Relaxed structures from a DFT study of Si2H6 adsorbed on hydroxylated monoclinic HfO2(-111), with 2.3 terminal OH, 2.3 bridging OH and 2.3 H2O per nm²

They can include metastable forms and reference structures, such as a clean host or a free molecule. Learned potentials proposed many of the starting structures, and made any amorphous part.

A slab (H30Hf36O84Si2), relaxed in r2SCAN+rVV10 with the first 54 atoms held:
152
Lattice="11.8704 0 0 -4.9449 11.0328 0 0 0 32" pbc="T T F"
H 5.781 0.335 5.001
H 0.175 4.016 5.002
H 6.436 7.677 5
H 2.74 1.61 5.149
H 3.403 8.965 5.148
O 3.085 2.509 5.249
H 2.27 3.106 5.204
H 9.008 5.277 5.155
O -2.521 6.178 5.25
H 8.532 6.772 5.204
O 3.746 9.864 5.249
H 2.93 10.46 5.204
O 6.57 0.337 5.549
O 7.226 7.679 5.548
O 0.965 4.016 5.55
H 7.351 2.435 5.778
H 1.745 6.111 5.779
H -3.86 9.795 5.774
O 7.866 3.129 6.224
O 2.26 6.805 6.224
O -3.345 10.486 6.223
O 10.631 0.476 6.784
O 5.026 4.154 6.785
O -0.58 7.831 6.784
O 4.208 0.469 6.934
O -1.397 4.146 6.936
O 4.867 7.824 6.936
Hf 9.511 2.274 7.338
Hf 3.906 5.952 7.338
Hf -1.699 9.63 7.337
Hf 3.778 2.548 7.42
Hf -1.828 6.225 7.42
Hf 4.438 9.903 7.42
O 8.237 0.675 7.487
O 2.632 4.353 7.487
O -2.974 8.031 7.483
Hf 6.253 0.118 7.598
O 1.75 1.951 7.561
Hf 0.649 3.796 7.598
O 8.016 5.628 7.565
Hf 6.913 7.473 7.598
O 2.41 9.307 7.561
Hf 0.501 0.396 7.899
Hf 6.766 4.074 7.9
Hf 1.161 7.751 7.899
O 5.815 2.093 8.199
O 0.21 5.771 8.199
O 6.476 9.449 8.198
O -0.583 2.231 8.48
O 5.682 5.909 8.48
O 0.077 9.586 8.479
O 8.479 3.11 8.806
O 2.873 6.789 8.806
O -2.731 10.466 8.805
O 3.74 2.851 9.461
O -1.865 6.528 9.459
O 4.399 10.205 9.458
O 6.619 0.163 9.839
O 1.014 3.84 9.84
O 7.28 7.516 9.838
O 0.205 0.294 10.023
O 6.471 3.97 10.022
O 0.863 7.646 10.022
Hf 5.461 1.996 10.361
Hf -0.142 5.671 10.36
Hf 6.122 9.349 10.358
O 4.205 0.414 10.599
Hf -0.265 2.296 10.628
O -1.4 4.091 10.598
Hf 6.001 5.97 10.617
O 4.865 7.768 10.601
Hf 0.396 9.648 10.617
O 9.648 1.683 10.823
Hf 8.513 3.486 10.811
O 4.042 5.36 10.816
Hf 2.903 7.161 10.809
O -1.562 9.038 10.818
Hf -2.701 10.842 10.807
Hf 8.393 0.1 11.038
Hf 2.787 3.78 11.042
Hf -2.817 7.457 11.038
O 1.771 1.808 11.394
O 8.037 5.482 11.395
O 2.432 9.158 11.392
O 7.235 1.942 11.575
O 1.625 5.614 11.575
O -3.978 9.294 11.568
O 4.513 2.922 11.944
O -1.095 6.59 11.944
O 5.168 10.272 11.937
O -0.242 2.667 12.643
O 6.022 6.326 12.629
O 0.418 10.011 12.626
O 3.232 7.22 12.942
O -2.37 10.901 12.937
O 8.847 3.555 12.954
O 2.435 3.682 13.196
O -3.173 7.362 13.184
O 3.084 11.025 13.184
Hf 1.485 1.701 13.519
Hf 7.749 5.384 13.521
Hf 2.144 9.057 13.518
O 0.236 0.139 13.836
Hf 7.604 1.967 13.797
Hf 1.996 5.65 13.809
O 0.892 7.5 13.828
Hf -3.613 9.328 13.797
O 5.617 1.415 13.917
O 6.509 3.82 13.86
O 6.275 8.766 13.913
Hf 4.477 3.227 13.977
O 0.011 5.092 13.963
Hf -1.131 6.914 13.973
Hf 5.131 10.578 13.967
Hf -1.273 3.505 14.134
Hf 4.995 7.18 14.096
Hf -0.608 10.862 14.094
O 9.646 1.598 14.438
O 4.043 5.297 14.477
O -1.57 8.983 14.475
O 3.227 1.626 14.634
O -2.387 5.333 14.641
O 3.882 8.978 14.635
O 0.41 2.612 15.197
O 6.652 6.332 15.199
O 1.041 9.998 15.199
H 7.164 7.038 15.631
H 1.56 10.692 15.641
H 0.923 3.281 15.676
O 7.296 1.724 15.849
O -3.933 9.108 15.849
O 1.711 5.524 15.868
O 5.824 10.629 16.148
H 11.123 0.494 16.232
H 5.98 2.649 16.204
O 5.169 3.246 16.161
H 0.414 6.431 16.195
O -0.421 7.002 16.154
H -0.102 7.915 16.216
H 6.635 10.028 16.195
H 5.517 4.143 16.27
H 8.093 1.698 16.385
H 9.786 3.287 16.358
H 2.51 5.53 16.402
H -3.141 9.111 16.393
H 8.635 6.78 17.313
H -0.367 4.532 17.493
Si -1.733 3.978 17.637
H 7.168 4.973 18.008
Si 8.518 5.573 18.16
H 10.162 2.881 18.642
H 8.693 5.962 19.584

A slab (H30Hf36O84Si2), relaxed in r2SCAN+rVV10 with the first 54 atoms held:
152
Lattice="11.8704 0 0 -4.9449 11.0328 0 0 0 32" pbc="T T F"
H 5.781 0.335 5.001
H 0.175 4.016 5.002
H 6.436 7.677 5
H 2.74 1.61 5.149
H 3.403 8.965 5.148
O 3.085 2.509 5.249
H 2.27 3.106 5.204
H 9.008 5.277 5.155
O -2.521 6.178 5.25
H 8.532 6.772 5.204
O 3.746 9.864 5.249
H 2.93 10.46 5.204
O 6.57 0.337 5.549
O 7.226 7.679 5.548
O 0.965 4.016 5.55
H 7.351 2.435 5.778
H 1.745 6.111 5.779
H -3.86 9.795 5.774
O 7.866 3.129 6.224
O 2.26 6.805 6.224
O -3.345 10.486 6.223
O 10.631 0.476 6.784
O 5.026 4.154 6.785
O -0.58 7.831 6.784
O 4.208 0.469 6.934
O -1.397 4.146 6.936
O 4.867 7.824 6.936
Hf 9.511 2.274 7.338
Hf 3.906 5.952 7.338
Hf -1.699 9.63 7.337
Hf 3.778 2.548 7.42
Hf -1.828 6.225 7.42
Hf 4.438 9.903 7.42
O 8.237 0.675 7.487
O 2.632 4.353 7.487
O -2.974 8.031 7.483
Hf 6.253 0.118 7.598
O 1.75 1.951 7.561
Hf 0.649 3.796 7.598
O 8.016 5.628 7.565
Hf 6.913 7.473 7.598
O 2.41 9.307 7.561
Hf 0.501 0.396 7.899
Hf 6.766 4.074 7.9
Hf 1.161 7.751 7.899
O 5.815 2.093 8.199
O 0.21 5.771 8.199
O 6.476 9.449 8.198
O -0.583 2.231 8.48
O 5.682 5.909 8.48
O 0.077 9.586 8.479
O 8.479 3.11 8.806
O 2.873 6.789 8.806
O -2.731 10.466 8.805
O 3.74 2.85 9.461
O -1.865 6.528 9.46
O 4.399 10.205 9.458
O 6.619 0.163 9.839
O 1.014 3.84 9.84
O 7.28 7.516 9.838
O 0.205 0.294 10.023
O 6.471 3.97 10.022
O 0.863 7.646 10.021
Hf 5.461 1.995 10.36
Hf -0.142 5.671 10.36
Hf 6.122 9.349 10.358
O 4.205 0.414 10.6
Hf -0.265 2.296 10.628
O -1.4 4.091 10.6
Hf 6.001 5.97 10.617
O 4.865 7.768 10.601
Hf 0.396 9.648 10.617
O 9.648 1.683 10.823
Hf 8.512 3.486 10.811
O 4.042 5.36 10.816
Hf 2.904 7.161 10.809
O -1.562 9.038 10.817
Hf -2.702 10.842 10.808
Hf 8.393 0.1 11.038
Hf 2.787 3.78 11.042
Hf -2.817 7.457 11.038
O 1.771 1.807 11.395
O 8.037 5.482 11.395
O 2.432 9.158 11.392
O 7.235 1.941 11.575
O 1.626 5.614 11.575
O -3.978 9.294 11.568
O 4.513 2.921 11.944
O -1.094 6.593 11.944
O 5.169 10.272 11.937
O -0.242 2.664 12.643
O 6.022 6.327 12.628
O 0.418 10.009 12.627
O 3.232 7.22 12.941
O -2.37 10.899 12.938
O 8.846 3.554 12.954
O 2.436 3.681 13.195
O -3.172 7.362 13.185
O 3.084 11.025 13.184
Hf 1.484 1.701 13.52
Hf 7.749 5.384 13.52
Hf 2.144 9.056 13.519
O 0.236 0.139 13.838
Hf 7.603 1.967 13.797
Hf 1.995 5.648 13.808
O 0.893 7.499 13.835
Hf -3.613 9.328 13.799
O 5.617 1.415 13.919
O 6.507 3.821 13.857
O 6.275 8.765 13.914
Hf 4.477 3.226 13.977
O 0.009 5.092 13.955
Hf -1.131 6.913 13.972
Hf 5.131 10.578 13.968
Hf -1.273 3.505 14.133
Hf 4.995 7.18 14.096
Hf -0.608 10.861 14.095
O 9.646 1.598 14.439
O 4.042 5.298 14.478
O -1.569 8.981 14.478
O 3.227 1.625 14.634
O -2.388 5.332 14.64
O 3.882 8.978 14.635
O 0.411 2.617 15.197
O 6.65 6.331 15.199
O 1.043 9.999 15.2
H 7.164 7.034 15.633
H 1.563 10.692 15.642
H 0.923 3.292 15.67
O 7.298 1.732 15.85
O 1.703 5.495 15.866
O -3.932 9.11 15.851
O 5.822 10.628 16.149
H 11.117 0.493 16.235
H 5.982 2.659 16.205
O 5.17 3.254 16.16
H 0.408 6.406 16.194
O -0.423 6.983 16.156
H -0.099 7.893 16.227
H 6.635 10.03 16.196
H 5.517 4.152 16.264
H 8.097 1.705 16.384
H 9.791 3.292 16.363
H 2.502 5.501 16.4
H -3.14 9.113 16.394
H 8.652 6.79 17.317
H -0.363 4.514 17.525
Si -1.736 3.975 17.65
H 7.172 4.991 18.006
Si 8.525 5.584 18.163
H 10.132 2.874 18.65
H 8.697 5.969 19.589

A slab (H30Hf36O84Si2), relaxed in r2SCAN+rVV10 with the first 54 atoms held:
152
Lattice="11.8704 0 0 -4.9449 11.0328 0 0 0 32" pbc="T T F"
H 5.781 0.335 5.001
H 0.175 4.016 5.002
H 6.436 7.677 5
H 2.74 1.61 5.149
H 3.403 8.965 5.148
O 3.085 2.509 5.249
H 2.27 3.106 5.204
H 9.008 5.277 5.155
O -2.521 6.178 5.25
H 8.532 6.772 5.204
O 3.746 9.864 5.249
H 2.93 10.46 5.204
O 6.57 0.337 5.549
O 7.226 7.679 5.548
O 0.965 4.016 5.55
H 7.351 2.435 5.778
H 1.745 6.111 5.779
H -3.86 9.795 5.774
O 7.866 3.129 6.224
O 2.26 6.805 6.224
O -3.345 10.486 6.223
O 10.631 0.476 6.784
O 5.026 4.154 6.785
O -0.58 7.831 6.784
O 4.208 0.469 6.934
O -1.397 4.146 6.936
O 4.867 7.824 6.936
Hf 9.511 2.274 7.338
Hf 3.906 5.952 7.338
Hf -1.699 9.63 7.337
Hf 3.778 2.548 7.42
Hf -1.828 6.225 7.42
Hf 4.438 9.903 7.42
O 8.237 0.675 7.487
O 2.632 4.353 7.487
O -2.974 8.031 7.483
Hf 6.253 0.118 7.598
O 1.75 1.951 7.561
Hf 0.649 3.796 7.598
O 8.016 5.628 7.565
Hf 6.913 7.473 7.598
O 2.41 9.307 7.561
Hf 0.501 0.396 7.899
Hf 6.766 4.074 7.9
Hf 1.161 7.751 7.899
O 5.815 2.093 8.199
O 0.21 5.771 8.199
O 6.476 9.449 8.198
O -0.583 2.231 8.48
O 5.682 5.909 8.48
O 0.077 9.586 8.479
O 8.479 3.11 8.806
O 2.873 6.789 8.806
O -2.731 10.466 8.805
O 3.739 2.847 9.46
O -1.867 6.524 9.46
O 4.398 10.202 9.458
O 6.619 0.163 9.841
O 1.013 3.841 9.84
O 7.278 7.514 9.838
O 0.204 0.294 10.022
O 6.471 3.97 10.022
O 0.864 7.646 10.021
Hf 5.462 1.995 10.361
Hf -0.143 5.672 10.359
Hf 6.122 9.349 10.359
O 4.206 0.416 10.609
Hf -0.266 2.295 10.627
O -1.4 4.092 10.604
Hf 6 5.969 10.618
O 4.867 7.768 10.607
Hf 0.396 9.646 10.617
O 9.647 1.682 10.819
Hf 8.513 3.485 10.812
O 4.04 5.362 10.809
Hf 2.904 7.162 10.811
O -1.565 9.038 10.809
Hf -2.702 10.841 10.807
Hf 8.395 0.098 11.038
Hf 2.787 3.781 11.039
Hf -2.818 7.458 11.037
O 1.771 1.808 11.393
O 8.035 5.481 11.399
O 2.432 9.157 11.396
O 7.236 1.94 11.578
O 1.625 5.615 11.577
O -3.979 9.294 11.565
O 4.519 2.94 11.939
O -1.091 6.603 11.941
O 5.171 10.272 11.939
O -0.253 2.653 12.644
O 6.014 6.313 12.636
O 0.41 9.986 12.627
O 3.231 7.215 12.945
O -2.375 10.892 12.938
O 8.841 3.549 12.955
O 2.436 3.676 13.189
O -3.179 7.363 13.181
O 3.095 11.026 13.181
Hf 1.482 1.696 13.517
Hf 7.745 5.379 13.522
Hf 2.14 9.056 13.528
O 0.227 0.14 13.828
Hf 7.594 1.957 13.797
Hf 1.993 5.641 13.806
Hf -3.616 9.327 13.798
O 5.602 1.411 13.866
O 6.514 3.81 13.904
O 0.005 5.088 13.933
O 0.9 7.493 13.864
O 6.271 8.765 13.919
Hf 4.472 3.219 13.973
Hf -1.131 6.913 13.968
Hf 5.129 10.58 13.974
Hf -1.272 3.504 14.134
Hf 4.992 7.177 14.103
Hf -0.608 10.853 14.093
O 9.628 1.62 14.489
O 4.037 5.293 14.488
O -1.572 8.971 14.482
O 3.227 1.621 14.63
O -2.391 5.34 14.627
O 3.883 8.977 14.636
O 0.423 2.614 15.181
O 6.655 6.334 15.207
O 1.05 10.021 15.187
H 7.169 7.035 15.641
H 1.562 10.751 15.596
H 0.931 3.292 15.657
O 7.22 1.529 15.82
O 1.678 5.42 15.862
O -3.932 9.166 15.851
O 5.815 10.643 16.148
H 11.087 0.517 16.239
H 5.932 2.537 16.195
O 5.158 3.179 16.166
H 0.404 6.316 16.183
O -0.431 6.899 16.159
H 6.641 10.06 16.195
H 5.558 4.053 16.281
H -0.111 7.803 16.289
H 8.001 1.516 16.38
H 2.471 5.438 16.405
H -3.142 9.178 16.397
H -1.273 3.873 16.549
H 8.181 3.846 16.658
Si 9.416 4.113 17.433
H -2.958 7.263 17.431
Si -2.518 6.234 18.398
H 9.514 3.067 18.489
H -1.223 6.603 19.017
H 8.33 6.147 19.477

A slab (H30Hf36O84Si2), relaxed in r2SCAN+rVV10 with the first 54 atoms held:
152
Lattice="11.8704 0 0 -4.9449 11.0328 0 0 0 32" pbc="T T F"
H 5.781 0.335 5.001
H 0.175 4.016 5.002
H 6.436 7.677 5
H 2.74 1.61 5.149
H 3.403 8.965 5.148
O 3.085 2.509 5.249
H 2.27 3.106 5.204
H 9.008 5.277 5.155
O -2.521 6.178 5.25
H 8.532 6.772 5.204
O 3.746 9.864 5.249
H 2.93 10.46 5.204
O 6.57 0.337 5.549
O 7.226 7.679 5.548
O 0.965 4.016 5.55
H 7.351 2.435 5.778
H 1.745 6.111 5.779
H -3.86 9.795 5.774
O 7.866 3.129 6.224
O 2.26 6.805 6.224
O -3.345 10.486 6.223
O 10.631 0.476 6.784
O 5.026 4.154 6.785
O -0.58 7.831 6.784
O 4.208 0.469 6.934
O -1.397 4.146 6.936
O 4.867 7.824 6.936
Hf 9.511 2.274 7.338
Hf 3.906 5.952 7.338
Hf -1.699 9.63 7.337
Hf 3.778 2.548 7.42
Hf -1.828 6.225 7.42
Hf 4.438 9.903 7.42
O 8.237 0.675 7.487
O 2.632 4.353 7.487
O -2.974 8.031 7.483
Hf 6.253 0.118 7.598
O 1.75 1.951 7.561
Hf 0.649 3.796 7.598
O 8.016 5.628 7.565
Hf 6.913 7.473 7.598
O 2.41 9.307 7.561
Hf 0.501 0.396 7.899
Hf 6.766 4.074 7.9
Hf 1.161 7.751 7.899
O 5.815 2.093 8.199
O 0.21 5.771 8.199
O 6.476 9.449 8.198
O -0.583 2.231 8.48
O 5.682 5.909 8.48
O 0.077 9.586 8.479
O 8.479 3.11 8.806
O 2.873 6.789 8.806
O -2.731 10.466 8.805
O 3.74 2.853 9.461
O -1.865 6.529 9.459
O 4.4 10.207 9.458
O 6.62 0.164 9.839
O 1.015 3.841 9.84
O 7.28 7.516 9.838
O 0.205 0.295 10.023
O 6.471 3.971 10.022
O 0.864 7.647 10.022
Hf 5.462 1.996 10.36
Hf -0.142 5.672 10.359
Hf 6.123 9.349 10.358
O 4.205 0.415 10.597
Hf -0.265 2.297 10.628
O -1.4 4.091 10.596
Hf 6.001 5.971 10.617
O 4.865 7.768 10.599
Hf 0.396 9.649 10.617
O 9.649 1.684 10.825
Hf 8.513 3.487 10.811
O 4.043 5.361 10.818
Hf 2.904 7.162 10.809
O -1.561 9.039 10.819
Hf -2.701 10.843 10.808
Hf 8.393 0.101 11.038
Hf 2.787 3.781 11.042
Hf -2.817 7.458 11.038
O 1.772 1.809 11.394
O 8.038 5.483 11.395
O 2.432 9.159 11.392
O 7.236 1.942 11.575
O 1.626 5.615 11.575
O -3.977 9.295 11.568
O 4.512 2.922 11.944
O -1.095 6.589 11.945
O 5.168 10.27 11.938
O -0.24 2.672 12.643
O 6.024 6.332 12.628
O 0.42 10.015 12.626
O 3.234 7.222 12.941
O -2.369 10.903 12.937
O 8.848 3.558 12.954
O 2.436 3.683 13.197
O -3.172 7.364 13.185
O 3.085 11.027 13.184
Hf 1.486 1.703 13.518
Hf 7.75 5.386 13.52
Hf 2.145 9.059 13.518
O 0.236 0.142 13.829
Hf 7.604 1.969 13.797
Hf 1.997 5.652 13.81
O 0.892 7.503 13.824
Hf -3.611 9.331 13.799
O 5.619 1.418 13.92
O 6.509 3.823 13.855
O 6.278 8.768 13.921
Hf 4.478 3.229 13.976
O 0.013 5.094 13.967
Hf -1.13 6.916 13.972
Hf 5.133 10.58 13.967
Hf -1.272 3.507 14.134
Hf 4.996 7.183 14.096
Hf -0.607 10.864 14.094
O 9.646 1.601 14.436
O 4.045 5.299 14.475
O -1.568 8.984 14.474
O 3.228 1.628 14.633
O -2.386 5.335 14.64
O 3.883 8.981 14.636
O 0.409 2.61 15.198
O 6.651 6.33 15.199
O 1.042 9.999 15.199
H 7.165 7.031 15.636
H 1.562 10.692 15.642
H 0.922 3.275 15.681
O 7.299 1.732 15.849
O 1.717 5.537 15.869
O -3.924 9.131 15.852
O 5.829 10.646 16.146
H 11.123 0.514 16.223
H 5.983 2.66 16.204
O 5.172 3.257 16.159
H 0.417 6.44 16.195
O -0.419 7.009 16.153
H -0.104 7.923 16.214
H 6.642 10.05 16.196
H 5.52 4.154 16.263
H 8.098 1.708 16.384
H 9.791 3.295 16.358
H 2.517 5.544 16.401
H -3.13 9.137 16.393
H 8.651 6.794 17.303
H -0.353 4.537 17.485
Si -1.721 3.99 17.634
H 7.186 4.994 18.023
Si 8.539 5.593 18.159
H 10.171 2.896 18.642
H 8.729 5.99 19.579

A slab (H30Hf36O84Si2), relaxed in r2SCAN+rVV10 with the first 54 atoms held:
152
Lattice="11.8704 0 0 -4.9449 11.0328 0 0 0 32" pbc="T T F"
H 5.781 0.335 5.001
H 0.175 4.016 5.002
H 6.436 7.677 5
H 2.74 1.61 5.149
H 3.403 8.965 5.148
O 3.085 2.509 5.249
H 2.27 3.106 5.204
H 9.008 5.277 5.155
O -2.521 6.178 5.25
H 8.532 6.772 5.204
O 3.746 9.864 5.249
H 2.93 10.46 5.204
O 6.57 0.337 5.549
O 7.226 7.679 5.548
O 0.965 4.016 5.55
H 7.351 2.435 5.778
H 1.745 6.111 5.779
H -3.86 9.795 5.774
O 7.866 3.129 6.224
O 2.26 6.805 6.224
O -3.345 10.486 6.223
O 10.631 0.476 6.784
O 5.026 4.154 6.785
O -0.58 7.831 6.784
O 4.208 0.469 6.934
O -1.397 4.146 6.936
O 4.867 7.824 6.936
Hf 9.511 2.274 7.338
Hf 3.906 5.952 7.338
Hf -1.699 9.63 7.337
Hf 3.778 2.548 7.42
Hf -1.828 6.225 7.42
Hf 4.438 9.903 7.42
O 8.237 0.675 7.487
O 2.632 4.353 7.487
O -2.974 8.031 7.483
Hf 6.253 0.118 7.598
O 1.75 1.951 7.561
Hf 0.649 3.796 7.598
O 8.016 5.628 7.565
Hf 6.913 7.473 7.598
O 2.41 9.307 7.561
Hf 0.501 0.396 7.899
Hf 6.766 4.074 7.9
Hf 1.161 7.751 7.899
O 5.815 2.093 8.199
O 0.21 5.771 8.199
O 6.476 9.449 8.198
O -0.583 2.231 8.48
O 5.682 5.909 8.48
O 0.077 9.586 8.479
O 8.479 3.11 8.806
O 2.873 6.789 8.806
O -2.731 10.466 8.805
O 3.752 2.87 9.455
O -1.865 6.535 9.457
O 4.409 10.226 9.453
O 6.627 0.176 9.842
O 1.016 3.848 9.84
O 7.281 7.517 9.832
O 0.202 0.293 10.028
O 6.469 3.975 10.018
O 0.859 7.646 10.022
Hf 5.465 2 10.357
Hf -0.141 5.67 10.352
Hf 6.127 9.35 10.353
O 4.202 0.413 10.554
Hf -0.257 2.299 10.648
O -1.399 4.087 10.575
Hf 5.988 5.978 10.61
O 4.858 7.766 10.559
Hf 0.397 9.657 10.618
Hf 8.523 3.501 10.811
O 4.043 5.364 10.841
Hf 2.901 7.174 10.804
O -1.55 9.028 10.846
Hf -2.698 10.843 10.805
O 9.661 1.693 10.87
Hf 8.396 0.104 11.035
Hf 2.785 3.776 11.039
Hf -2.822 7.455 11.036
O 1.791 1.811 11.364
O 8.008 5.495 11.386
O 2.433 9.169 11.371
O 7.256 1.971 11.572
O 1.623 5.621 11.576
O -3.97 9.283 11.563
O 4.494 2.886 11.939
O -1.134 6.521 11.947
O 5.141 10.207 11.932
O 6.028 6.401 12.637
O 0.447 10.1 12.609
O -0.185 2.708 12.654
O 3.251 7.25 12.93
O -2.336 10.922 12.923
O 8.897 3.685 13.011
O 8.019 0.004 13.172
O 2.424 3.697 13.192
O -3.158 7.358 13.207
Hf 1.504 1.696 13.496
Hf 7.693 5.426 13.493
Hf 2.159 9.089 13.497
O 0.217 0.132 13.638
O 0.851 7.541 13.591
O 6.491 3.842 13.719
Hf 7.626 2 13.781
Hf 2.004 5.69 13.767
Hf -3.597 9.37 13.797
Hf -1.077 7.003 13.94
O 5.657 1.433 13.975
Hf 4.478 3.244 13.966
Hf 5.149 10.595 13.951
O 0.011 5.139 14.127
Hf 4.973 7.211 14.133
O 6.324 8.759 14.052
Hf -0.589 10.901 14.096
Hf -1.244 3.491 14.199
O 9.661 1.591 14.317
O 4.034 5.283 14.414
O -1.534 8.987 14.412
O 3.247 1.646 14.624
O 3.891 9.005 14.618
O 9.41 5.429 14.871
O 0.422 2.476 15.171
O 6.571 6.229 15.21
O 1.028 9.953 15.191
O 1.993 6.385 15.727
H 1.567 10.57 15.708
O 7.388 1.94 15.829
H 7.127 6.709 15.844
O -3.689 9.823 15.804
H 0.837 2.864 15.946
O 5.233 3.362 16.102
H 10.033 3.572 16.108
H 0.636 6.827 16.073
O -0.345 7.173 16.072
H 6.771 10.388 16.147
O 5.85 10.816 16.085
H 10.965 0.734 16.16
H 6.071 2.789 16.152
H 5.556 4.273 16.177
H -0.272 8.128 16.207
H 8.179 2.087 16.357
H 2.568 5.984 16.382
H -3.059 9.459 16.428
Si 9.28 5.2 16.576
H 8.738 6.617 16.833
H 8.091 4.382 16.947
H 0.423 4.664 17.372
Si -0.851 4.933 18.1
H -1.155 3.7 18.882
H -0.597 6.048 19.054
